Relaxed surfaces of HfMg2B6 (P6/mmm)

Miller indices refer to the conventional cell with roughly a = 3.1 Å, c = 10.5 Å. A slab's termination, or an adsorbate's site, needn't be the most stable one. Unless it was free, the lattice is the bulk crystal's, which may come from another functional.

A (0001) slab (12 B, 2 Hf and 4 Mg atoms), relaxed in r2SCAN with the first 8 atoms held:
18
Lattice="3.0972 0 0 0 5.3644 0 0 0 25.5692" pbc="T T F"
Mg 0 0 10.983
Mg 1.549 2.682 10.983
B 1.549 0.894 12.789
B 0 1.788 12.789
B 0 3.576 12.789
B 1.549 4.47 12.789
Hf 0 0 14.526
Hf 1.549 2.682 14.526
Mg 0 0 7.74
B 1.549 0.961 9.238
B 0 1.8 9.248
B 0 3.565 9.248
B 1.549 4.403 9.238
B 1.549 0.881 16.218
B 0 1.765 16.234
B 0 3.599 16.234
B 1.549 4.484 16.218
Mg 1.549 2.682 17.825

A (0001) slab (6 B, 1 Hf and 2 Mg atoms), relaxed in r2SCAN with the first 3 atoms held:
9
Lattice="3.0972 0 0 -1.5486 2.6822 0 0 0 23.8279" pbc="T T F"
B 1.549 0.894 11.048
B 0 1.788 11.048
Hf 0 0 12.785
B 1.549 0.894 7.522
B 0 1.788 7.522
Mg 0 0 9.199
B 1.549 0.894 14.502
B 0 1.788 14.502
Mg 0 0 16.272
